Relaxed structures from a DFT study of one Ti atom on free-standing pristine monolayer 1H-TaS2

They can include metastable forms and reference structures, such as a clean host or a free molecule. Learned potentials proposed many of the starting structures, and made any amorphous part.

A slab (S32Ta16Ti, net moment 2 μB), relaxed in rev-vdW-DF2:
49
Lattice="13.3021 0 0 -6.6511 11.52 0 0 0 17" pbc="T T F"
S 6.644 3.844 6.511
S 4.976 0.94 6.563
S 8.311 0.942 6.565
S 0 3.822 6.634
S 3.304 3.845 6.561
S 9.99 3.851 6.566
S -1.665 6.717 6.611
S 1.662 6.721 6.617
S 4.972 6.736 6.56
S 8.325 6.741 6.562
S -3.346 9.612 6.632
S 0.002 9.603 6.611
S 3.342 9.609 6.634
S 1.636 0.946 6.683
S 11.663 0.947 6.687
S 6.649 9.63 6.684
Ta 3.379 1.953 8.127
Ta 6.641 1.965 8.101
Ta 9.917 1.954 8.123
Ta 5.015 4.785 8.104
Ta 8.269 4.786 8.101
Ta 6.649 7.615 8.126
Ta 0.002 1.945 8.241
Ta -1.67 4.778 8.169
Ta 1.677 4.779 8.172
Ta -3.335 7.682 8.167
Ta -0.004 7.682 8.173
Ta 3.351 7.678 8.172
Ta -4.965 10.547 8.239
Ta 4.967 10.547 8.24
Ta -1.67 10.567 8.168
Ta 1.679 10.578 8.169
S 5.024 0.981 9.698
S 8.266 0.985 9.694
S 6.646 3.842 9.69
S 3.363 3.864 9.705
S 9.931 3.868 9.694
S -1.669 6.716 9.728
S 1.663 6.72 9.725
S 4.986 6.675 9.705
S 8.314 6.678 9.698
S 0 9.607 9.727
S 1.838 1.06 9.814
S 11.46 1.064 9.807
S -0.001 3.876 9.773
S 6.652 9.397 9.812
S -3.298 9.583 9.77
S 3.294 9.582 9.772
Ti 13.296 0.002 10.489

A slab (S32Ta16Ti, net moment 3 μB), relaxed in rev-vdW-DF2:
49
Lattice="13.3021 0 0 -6.6511 11.52 0 0 0 17" pbc="T T F"
S 1.67 0.96 6.283
S 4.974 0.977 6.314
S 8.303 0.967 6.283
S 11.633 0.985 6.309
S 0.004 3.845 6.296
S 3.331 3.837 6.286
S 6.63 3.845 6.314
S 9.969 3.838 6.282
S -1.661 6.72 6.308
S 1.661 6.715 6.296
S 4.993 6.714 6.283
S 8.3 6.713 6.301
S -3.326 9.616 6.301
S -0.001 9.608 6.282
S 3.302 9.594 6.31
S 6.661 9.594 6.291
Ta 0.044 1.914 7.848
Ta 3.354 7.645 7.848
Ta 4.994 10.559 7.798
Ta 3.306 1.944 7.87
Ta 6.659 1.916 7.87
Ta 9.932 1.924 7.852
Ta -1.672 4.771 7.854
Ta 1.691 4.784 7.861
Ta 4.958 4.806 7.869
Ta 8.32 4.772 7.862
Ta -3.338 7.688 7.853
Ta 0.021 7.703 7.854
Ta 6.628 7.673 7.852
Ta -4.993 10.586 7.852
Ta -1.636 10.571 7.862
Ta 1.638 10.598 7.851
S 1.664 0.958 9.441
S 4.976 0.975 9.424
S 8.312 0.962 9.442
S 11.639 0.971 9.443
S 0.004 3.843 9.416
S 6.632 3.845 9.424
S 9.972 3.837 9.433
S -1.662 6.72 9.405
S 1.662 6.715 9.416
S 4.991 6.72 9.44
S 8.304 6.714 9.412
S -3.325 9.613 9.412
S 0 9.607 9.433
S 3.316 9.596 9.443
S 3.329 3.839 9.451
S 6.654 9.599 9.459
Ti 4.976 10.567 10.718

A slab (S32Ta16Ti, net moment 2 μB), relaxed in rev-vdW-DF2:
49
Lattice="13.3021 0 0 -6.6511 11.52 0 0 0 17" pbc="T T F"
S 9.935 3.864 6.511
S 8.268 0.959 6.563
S 11.602 0.963 6.565
S 3.292 3.842 6.634
S -0.021 3.871 6.565
S 6.596 3.865 6.56
S 1.627 6.736 6.609
S 4.953 6.74 6.619
S -1.685 6.76 6.563
S 8.264 6.755 6.56
S -0.055 9.631 6.631
S 3.294 9.623 6.61
S 6.632 9.628 6.634
S 1.652 0.966 6.687
S 4.927 0.965 6.683
S -3.361 9.65 6.683
Ta -0.095 1.974 8.123
Ta 6.67 1.973 8.126
Ta 9.933 1.985 8.101
Ta -1.742 4.805 8.101
Ta 8.307 4.804 8.104
Ta -3.363 7.636 8.126
Ta 3.294 1.965 8.24
Ta 1.62 4.797 8.169
Ta 4.97 4.796 8.172
Ta -0.042 7.703 8.167
Ta 3.283 7.704 8.173
Ta 6.645 7.698 8.172
Ta -5.043 10.565 8.24
Ta -1.673 10.566 8.239
Ta 1.622 10.585 8.167
Ta 4.969 10.599 8.169
S 8.316 1 9.697
S 11.558 1.005 9.695
S -0.08 3.888 9.694
S 6.655 3.883 9.705
S 9.937 3.862 9.691
S -1.696 6.698 9.696
S 1.623 6.734 9.728
S 4.954 6.74 9.723
S 8.278 6.694 9.706
S 3.293 9.627 9.728
S 1.45 1.083 9.805
S 5.13 1.079 9.812
S 3.291 3.896 9.772
S -3.358 9.417 9.812
S -0.006 9.603 9.77
S 6.585 9.602 9.772
Ti 3.286 0.022 10.489

A slab (S32Ta16Ti, net moment 2 μB), relaxed in rev-vdW-DF2:
49
Lattice="13.3021 0 0 -6.6511 11.52 0 0 0 17" pbc="T T F"
S 1.603 1.252 6.134
S 4.979 1.089 6.276
S 6.448 9.436 6.256
S 0.089 9.492 6.333
S 11.556 0.976 6.412
S 3.316 3.949 6.376
S -0.102 4.003 6.449
S 3.307 9.609 6.436
S 8.286 1.013 6.466
S 6.648 3.877 6.542
S 9.911 3.911 6.527
S 1.637 6.745 6.466
S 4.988 6.694 6.482
S -1.81 6.847 6.726
S 8.369 6.791 6.74
S -3.454 9.586 7.23
Ti -5.435 10.854 7.326
Ta -1.405 10.738 7.703
Ta 3.27 2.037 7.843
Ta -0.105 2.026 7.9
Ta 6.59 1.901 8.049
Ta 9.93 1.957 8.045
Ta 1.67 4.813 8.004
Ta 3.328 7.674 8.021
Ta 1.661 10.594 7.982
Ta 4.953 10.573 7.981
Ta -1.748 4.805 8.125
Ta 4.931 4.772 8.06
Ta 0.048 7.684 8.079
Ta 6.547 7.675 8.095
Ta 8.287 4.764 8.169
Ta -3.379 7.551 8.62
S 1.579 0.987 9.33
S 6.927 9.727 9.366
S 11.642 0.966 9.53
S -0.048 9.651 9.511
Ta -3.64 10.584 9.492
S 4.771 0.828 9.564
S 8.275 0.947 9.588
S -0.007 3.837 9.569
S 3.261 3.768 9.569
S 1.683 6.712 9.611
S 4.935 6.711 9.644
S 3.337 9.62 9.564
S 6.557 3.78 9.651
S 9.948 3.795 9.698
S -1.478 6.637 9.798
S 8.077 6.61 9.828
S -3.335 8.812 10.866

A slab (S32Ta16Ti, net moment 2 μB), relaxed in rev-vdW-DF2:
49
Lattice="13.3021 0 0 -6.6511 11.52 0 0 0 17" pbc="T T F"
S 6.047 9.075 6.323
S 11.897 0.937 6.925
S 8.409 6.694 6.922
S 3.092 9.543 6.926
S 10.009 3.805 7.04
S 4.788 6.525 6.979
S 8.283 0.971 7.054
S 0.05 3.796 7.15
S 6.637 3.793 7.064
S -1.699 6.724 7.077
S 1.572 6.671 7.112
S -0.119 9.618 7.148
S 4.972 0.977 7.221
S 3.313 3.817 7.249
Ti -6.007 10.669 7.209
S -3.618 9.758 7.372
S 1.839 1.085 7.481
Ta 6.601 7.518 8.266
Ta 4.744 10.547 8.371
Ta 10.045 1.827 8.547
Ta -1.654 4.773 8.625
Ta 8.286 4.786 8.559
Ta -3.306 7.676 8.649
Ta 3.265 7.664 8.585
Ta 1.653 10.573 8.628
Ta 6.682 1.935 8.695
Ta 5.057 4.793 8.693
Ta -0.066 7.68 8.685
Ta -0.023 1.98 8.811
Ta 1.62 4.823 8.758
Ta -1.663 10.62 8.793
Ta 3.492 2.022 8.936
S 6.739 9.672 9.447
Ta -4.505 10.918 9.47
S 9.963 3.79 10.109
S 5.042 6.827 10.088
S 8.234 6.779 10.052
S 3.349 9.575 10.132
S 11.62 0.822 10.15
S 8.4 0.978 10.179
S 6.745 3.869 10.238
S -1.704 6.669 10.224
S 1.66 6.783 10.239
S 0.054 9.605 10.247
S -0.066 3.893 10.31
S 5.143 0.972 10.407
S 3.376 4.019 10.356
S -3.122 9.386 10.548
S 1.663 1.321 10.677

A slab (S32Ta16Ti, net moment 2 μB), relaxed in rev-vdW-DF2:
49
Lattice="13.3021 0 0 -6.6511 11.52 0 0 0 17" pbc="T T F"
S 1.579 1.304 6.368
S -3.067 9.357 6.357
S 5.086 1.026 6.53
S 0.113 9.578 6.646
S 3.355 3.936 6.663
S -1.647 6.653 6.732
S 8.39 0.989 6.757
S 9.955 3.825 6.802
S -0.051 3.886 6.753
S 6.701 3.899 6.768
S 1.68 6.736 6.76
S 11.648 0.802 6.891
S 5.026 6.797 6.911
S 8.172 6.807 6.88
S 3.416 9.599 6.927
Ta -4.379 10.905 7.449
S 6.811 9.697 7.576
Ta 3.446 1.958 8.126
Ta -1.55 10.655 8.109
Ta 6.643 1.912 8.252
Ta -0.052 1.982 8.271
Ta 1.68 4.799 8.292
Ta 4.969 4.759 8.319
Ta -3.298 7.6 8.255
Ta -0.017 7.697 8.28
Ta 1.609 10.587 8.311
Ta 10.005 1.919 8.376
Ta -1.71 4.791 8.361
Ta 8.331 4.838 8.37
Ta 3.272 7.635 8.421
Ta 6.554 7.542 8.701
Ta 4.821 10.555 8.72
S 1.724 0.893 9.574
S -3.29 9.68 9.568
S 4.988 0.958 9.772
S 3.291 3.745 9.826
S -0.086 9.623 9.817
Ti -5.547 10.168 9.777
S 8.282 0.991 9.872
S 0.011 3.834 9.873
S 6.656 3.807 9.865
S 9.962 3.836 9.941
S -1.66 6.748 9.873
S 1.554 6.671 9.896
S 11.677 1.039 10.04
S 4.811 6.526 10.037
S 8.395 6.735 10.035
S 3.056 9.541 10.026
S 5.949 9.218 10.643

A slab (S32Ta16Ti, net moment 2 μB), relaxed in rev-vdW-DF2:
49
Lattice="13.3021 0 0 -6.6511 11.52 0 0 0 17" pbc="T T F"
S 1.726 1.002 6.806
S 11.573 0.999 6.809
S -0.005 4.016 6.823
S -3.179 9.516 6.82
S 3.171 9.516 6.822
S 6.646 9.524 6.806
S 5.015 0.98 6.878
S 8.284 0.986 6.884
S 6.652 3.84 6.925
S 3.357 3.854 6.883
S 9.939 3.854 6.884
S -1.654 6.727 6.876
S 1.654 6.725 6.874
S 4.992 6.685 6.883
S 8.309 6.687 6.878
S -0.001 9.589 6.876
Ti 0.002 0 7.927
Ta 3.324 1.92 8.427
Ta 9.977 1.921 8.427
Ta 0 7.68 8.448
Ta 6.648 7.682 8.427
Ta 6.634 1.919 8.483
Ta -1.772 4.844 8.465
Ta 1.765 4.842 8.463
Ta 4.99 4.799 8.485
Ta 8.306 4.816 8.483
Ta -3.341 7.569 8.465
Ta 3.34 7.571 8.463
Ta -1.574 10.629 8.465
Ta 1.571 10.632 8.464
Ta -0.004 2.463 8.561
Ta -4.518 10.289 8.565
Ta 4.518 10.29 8.56
S 1.55 0.897 9.844
S 11.752 0.894 9.846
S 6.65 9.729 9.843
S 4.97 0.98 10.047
S 8.332 0.986 10.04
S 3.334 3.812 10.042
S 6.653 3.839 10.043
S 9.962 3.812 10.041
S -1.641 6.734 10.038
S 1.643 6.732 10.039
S 5.016 6.727 10.042
S 8.287 6.727 10.047
S -0.001 9.575 10.038
S -0.004 4.078 10.188
S -3.123 9.483 10.194
S 3.118 9.485 10.187

A slab (S32Ta16Ti, net moment 2 μB), relaxed in rev-vdW-DF2:
49
Lattice="13.3021 0 0 -6.6511 11.52 0 0 0 17" pbc="T T F"
S 7.271 9.096 6.331
S 1.417 0.955 6.914
S 4.898 6.718 6.913
S -3.078 9.552 6.921
S 5.032 0.99 7.045
S 3.304 3.824 7.032
S 8.516 6.535 6.967
S -0.043 3.809 7.143
S 6.673 3.81 7.056
S -1.565 6.681 7.106
S 1.712 6.739 7.071
S 0.133 9.627 7.145
S 8.338 0.996 7.212
S 9.993 3.835 7.242
Ti 6.031 10.712 7.194
S 3.625 9.775 7.356
S 11.461 1.105 7.473
Ta 6.714 7.53 8.26
Ta -4.73 10.563 8.363
Ta 3.264 1.841 8.535
Ta 5.029 4.808 8.55
Ta 1.662 4.791 8.617
Ta -3.265 7.676 8.576
Ta 3.315 7.703 8.642
Ta -1.641 10.593 8.619
Ta 6.631 1.95 8.688
Ta 8.251 4.81 8.688
Ta 0.068 7.685 8.676
Ta 0.03 1.99 8.801
Ta -1.612 4.828 8.752
Ta 1.668 10.648 8.787
Ta 9.821 2.045 8.93
S 6.574 9.693 9.435
Ta 4.518 10.933 9.449
S 5.072 6.798 10.045
S 1.694 0.839 10.144
S 3.348 3.807 10.098
S 8.261 6.843 10.085
S -3.337 9.584 10.122
S 4.911 0.997 10.17
S 6.562 3.884 10.231
S 1.717 6.684 10.215
S -1.656 6.796 10.229
S -0.045 9.616 10.236
S 0.071 3.905 10.302
S 8.169 0.99 10.403
S 9.929 4.038 10.353
S 3.125 9.412 10.535
S 11.642 1.33 10.669
